Relaxed point defects in HfPt5Be (P4/mmm)

Each is one defect in a periodic cell, named by the atoms that it adds and removes. Nearby atoms may have rearranged, and its site needn't be the most stable one. Unless it was free, the lattice is the bulk crystal's, which may come from another functional.

One Hf vacancy (Be8Hf7Pt40), relaxed in r2SCAN:
55
Lattice="0 -7.8568 6.8267 -7.8568 0 6.8267 -15.7135 -15.7135 13.6535" pbc="T T T"
Be -1.964 -1.964 3.408
Pt -1.959 -3.936 4.798
Pt -3.936 -1.959 4.798
Hf -7.857 -7.857 6.827
Hf -3.908 -7.857 6.827
Pt -5.9 -5.9 6.827
Pt -1.921 -5.936 6.827
Hf -7.857 -3.908 6.827
Hf -3.928 -3.928 6.827
Pt -5.936 -1.921 6.827
Pt -7.857 -9.822 8.876
Pt -3.92 -9.816 8.855
Pt -9.822 -7.857 8.876
Pt -5.891 -7.857 8.876
Pt -7.857 -5.891 8.876
Pt -9.816 -3.92 8.855
Be -9.821 -9.821 10.245
Be -5.893 -9.821 10.245
Be -9.821 -5.893 10.245
Pt -9.816 -11.777 11.625
Pt -5.898 -11.777 11.625
Pt -11.777 -9.816 11.625
Pt -7.857 -9.779 11.64
Pt -9.779 -7.857 11.64
Pt -5.934 -7.857 11.64
Pt -11.777 -5.898 11.625
Pt -7.857 -5.934 11.64
Hf -11.806 -15.714 13.653
Pt -13.793 -13.793 13.653
Pt -9.814 -13.757 13.653
Hf -15.714 -11.806 13.653
Hf -11.785 -11.785 13.653
Pt -13.757 -9.814 13.653
Pt -9.777 -9.777 13.653
Pt -11.793 -17.673 15.682
Pt -15.714 -17.636 15.667
Pt -17.636 -15.714 15.667
Pt -13.791 -15.714 15.667
Pt -15.714 -13.791 15.667
Pt -11.793 -13.754 15.682
Pt -17.673 -11.793 15.682
Pt -13.754 -11.793 15.682
Be -13.75 -17.677 17.061
Be -17.677 -13.75 17.061
Be -13.75 -13.75 17.061
Pt -15.714 -17.679 18.431
Pt -17.679 -15.714 18.431
Pt -13.748 -15.714 18.431
Pt -15.714 -13.748 18.431
Pt -13.754 -19.65 18.452
Pt -19.65 -13.754 18.452
Pt -17.67 -17.67 20.48
Pt -19.634 -21.611 22.509
Pt -21.611 -19.634 22.509
Be -21.607 -21.607 23.899

One Pt vacancy (Be8Hf8Pt39), relaxed in r2SCAN:
55
Lattice="0 -7.8568 6.8267 -7.8568 0 6.8267 -15.7135 -15.7135 13.6535" pbc="T T T"
Be -1.964 -1.964 3.413
Pt -1.957 -3.929 4.796
Pt -3.929 -1.957 4.796
Hf -7.857 -7.857 6.827
Hf -3.928 -7.857 6.827
Pt -5.893 -5.893 6.827
Hf -7.857 -3.928 6.827
Hf -3.928 -3.928 6.827
Pt -7.856 -9.829 8.858
Pt -3.929 -9.829 8.858
Pt -9.829 -7.856 8.858
Pt -5.893 -7.859 8.859
Pt -7.859 -5.893 8.859
Pt -9.829 -3.929 8.858
Be -9.821 -9.821 10.24
Be -5.893 -9.821 10.24
Be -9.821 -5.893 10.24
Pt -9.829 -11.786 11.623
Pt -5.893 -11.783 11.621
Pt -11.786 -9.829 11.623
Pt -7.856 -9.813 11.623
Pt -9.813 -7.856 11.623
Pt -5.893 -7.843 11.643
Pt -11.783 -5.893 11.621
Pt -7.843 -5.893 11.643
Hf -15.663 -15.663 13.653
Hf -11.835 -15.663 13.653
Pt -9.834 -13.749 13.653
Hf -15.663 -11.835 13.653
Hf -11.835 -11.835 13.653
Pt -13.749 -9.834 13.653
Pt -9.821 -9.821 13.653
Pt -15.713 -17.67 15.684
Pt -11.786 -17.67 15.684
Pt -17.67 -15.713 15.684
Pt -13.749 -15.7 15.664
Pt -15.7 -13.749 15.664
Pt -11.799 -13.749 15.664
Pt -17.67 -11.786 15.684
Pt -13.749 -11.799 15.664
Be -13.749 -13.749 17.045
Be -13.749 -17.678 17.067
Be -17.678 -13.749 17.067
Pt -15.713 -17.685 18.449
Pt -17.685 -15.713 18.449
Pt -13.749 -15.715 18.448
Pt -15.715 -13.749 18.448
Pt -13.749 -19.656 18.47
Pt -19.656 -13.749 18.47
Pt -17.665 -21.606 20.48
Pt -21.606 -17.665 20.48
Pt -17.678 -17.678 20.48
Pt -19.64 -21.606 22.512
Pt -21.606 -19.64 22.512
Be -21.606 -21.606 23.916

One Be vacancy (Be7Hf8Pt40), relaxed in r2SCAN:
55
Lattice="0 -7.8568 6.8267 -7.8568 0 6.8267 -15.7135 -15.7135 13.6535" pbc="T T T"
Be -1.964 -1.964 3.413
Pt -1.962 -3.93 4.792
Pt -3.93 -1.962 4.792
Pt -5.893 -5.893 6.796
Pt -1.964 -5.893 6.827
Hf -3.931 -3.931 6.811
Pt -5.893 -1.964 6.827
Pt -7.855 -9.819 8.861
Pt -3.93 -9.819 8.861
Pt -9.819 -7.855 8.861
Pt -5.893 -7.85 8.852
Pt -7.85 -5.893 8.852
Pt -9.819 -3.93 8.861
Be -9.821 -9.821 10.24
Be -5.893 -9.812 10.24
Be -9.812 -5.893 10.24
Be -5.893 -5.893 10.24
Pt -9.823 -11.787 11.619
Pt -5.893 -11.801 11.6
Pt -11.787 -9.823 11.619
Pt -7.855 -9.819 11.619
Pt -9.819 -7.855 11.619
Pt -5.893 -7.85 11.628
Pt -11.801 -5.893 11.6
Pt -7.85 -5.893 11.628
Hf -7.854 -11.787 13.638
Hf -11.787 -7.854 13.638
Hf -15.711 -15.711 13.669
Hf -11.787 -15.711 13.669
Pt -13.749 -13.749 13.684
Pt -9.821 -13.749 13.653
Hf -15.711 -11.787 13.669
Hf -11.787 -11.787 13.669
Pt -13.749 -9.821 13.653
Pt -9.821 -9.821 13.653
Pt -15.712 -17.68 15.688
Pt -11.787 -17.68 15.688
Pt -17.68 -15.712 15.688
Pt -13.749 -15.698 15.707
Pt -15.698 -13.749 15.707
Pt -11.801 -13.749 15.707
Pt -17.68 -11.787 15.688
Pt -13.749 -11.801 15.707
Be -13.749 -17.687 17.067
Be -17.687 -13.749 17.067
Pt -15.712 -17.68 18.445
Pt -17.68 -15.712 18.445
Pt -13.749 -15.698 18.427
Pt -15.698 -13.749 18.427
Pt -13.749 -19.649 18.455
Pt -19.649 -13.749 18.455
Pt -17.678 -17.678 20.48
Hf -15.711 -15.711 20.465
Pt -19.649 -21.606 22.506
Pt -21.606 -19.649 22.506
